Relaxed crystal structures

AgNiF3 (Pm-3m), relaxed in r2SCAN:
{"group": "Pm-3m", "cell": {"a": 3.94}, "sites": [["Ag", "1a", 0, 0, 0], ["Ni", "1b", 0.5, 0.5, 0.5], ["F", "3c", 0, 0.5, 0.5]]}

AgNiF3 (Pnma), relaxed in r2SCAN:
{"group": "Pnma", "cell": {"a": 5.544, "b": 7.822, "c": 5.555}, "sites": [["Ag", "4c", 0.0277, 0.25, 0.4943], ["Ni", "4a", 0, 0, 0], ["F", "4c", 0.4903, 0.25, 0.5725], ["F", "8d", 0.2172, 0.5374, 0.7172]]}

Ag2F (P-3m1), relaxed in r2SCAN:
{"group": "P-3m1", "cell": {"a": 2.997, "c": 5.723}, "sites": [["F", "1a", 0, 0, 0], ["Ag", "2d", "1/3", "2/3", 0.3067]]}

Ag2F (P-3m1), relaxed in SCAN:
{"group": "P-3m1", "cell": {"a": 2.981, "c": 5.716}, "sites": [["F", "1a", 0, 0, 0], ["Ag", "2d", "1/3", "2/3", 0.3073]]}

LiAg3F2 (P-3m1), relaxed in r2SCAN:
{"group": "P-3m1", "cell": {"a": 2.933, "c": 10.421}, "sites": [["Li", "1a", 0, 0, 0], ["F", "2d", "1/3", "2/3", 0.1057], ["Ag", "2d", "2/3", "1/3", 0.2795], ["Ag", "1b", 0, 0, 0.5]]}

AgCuF3 (Pnma), relaxed in r2SCAN:
{"group": "Pnma", "cell": {"a": 5.817, "b": 7.583, "c": 5.653}, "sites": [["Ag", "4c", 0.0447, 0.25, 0.492], ["Cu", "4a", 0, 0, 0], ["F", "4c", 0.4897, 0.25, 0.5789], ["F", "8d", 0.1852, 0.5395, 0.7304]]}

Ag17PdF9 (P3m1), relaxed in r2SCAN:
{"group": "P3m1", "cell": {"a": 8.957, "c": 5.72}, "sites": [["Pd", "1a", 0, 0, 0.3119], ["Ag", "1b", "1/3", "2/3", 0.3008], ["Ag", "1c", "2/3", "1/3", 0.307], ["Ag", "6e", 0.3313, -0.0005, 0.3062], ["Ag", "3d", 0.1099, 0.8901, 0.6936], ["Ag", "3d", 0.4446, 0.5554, 0.6902], ["Ag", "3d", 0.7778, 0.2222, 0.6949], ["F", "3d", 0.2221, 0.7779, -0.0064], ["F", "3d", 0.5553, 0.4447, 0], ["F", "3d", 0.8886, 0.1114, 0.0032]]}

Ag7PdF4 (P3m1), relaxed in r2SCAN:
{"group": "P3m1", "cell": {"a": 5.955, "c": 5.715}, "sites": [["F", "1a", 0, 0, -0.004], ["F", "3d", 0.5002, 0.4998, 0.0122], ["Pd", "1c", "2/3", "1/3", 0.3173], ["Ag", "3d", 0.1661, 0.8339, 0.3146], ["Ag", "1b", "1/3", "2/3", 0.7064], ["Ag", "3d", 0.8312, 0.1688, 0.7005]]}

Ag7PtF4 (P3m1), no spin, relaxed in r2SCAN:
{"group": "P3m1", "cell": {"a": 5.949, "c": 5.749}, "sites": [["F", "1a", 0, 0, -0.004], ["F", "3d", 0.5009, 0.4991, 0.0196], ["Pt", "1c", "2/3", "1/3", 0.3346], ["Ag", "3d", 0.1658, 0.8342, 0.3228], ["Ag", "1b", "1/3", "2/3", 0.716], ["Ag", "3d", 0.8316, 0.1684, 0.7081]]}

Ag7AuF4 (P3m1), relaxed in r2SCAN:
{"group": "P3m1", "cell": {"a": 5.991, "c": 5.755}, "sites": [["F", "1a", 0, 0, 0.003], ["F", "3d", 0.4973, 0.5027, -0.0135], ["Au", "1c", "2/3", "1/3", 0.3319], ["Ag", "3d", 0.1681, 0.8319, 0.3006], ["Ag", "1b", "1/3", "2/3", 0.6874], ["Ag", "3d", 0.8374, 0.1626, 0.695]]}

Ag7PdF4 (P-3m1), relaxed in r2SCAN:
{"group": "P-3m1", "cell": {"a": 2.976, "c": 22.867}, "sites": [["Pd", "1a", 0, 0, 0], ["Ag", "2d", "1/3", "2/3", 0.0956], ["F", "2d", "2/3", "1/3", 0.1735], ["Ag", "2c", 0, 0, 0.2494], ["Ag", "2d", "1/3", "2/3", 0.3467], ["F", "2d", "2/3", "1/3", 0.4234], ["Ag", "1b", 0, 0, 0.5]]}

Ag7PdF4 (P2/m), relaxed in r2SCAN:
{"group": "P2/m", "cell": {"a": 5.149, "b": 2.982, "c": 11.452, "beta": 89.79}, "sites": [["Pd", "1a", 0, 0, 0], ["Ag", "1e", 0.5, 0.5, 0], ["Ag", "2m", 0.3294, 0, 0.1956], ["Ag", "2n", 0.8362, 0.5, 0.1934], ["F", "2m", 0.665, 0, 0.3441], ["F", "2n", 0.1691, 0.5, 0.3494], ["Ag", "1c", 0, 0, 0.5], ["Ag", "1h", 0.5, 0.5, 0.5]]}
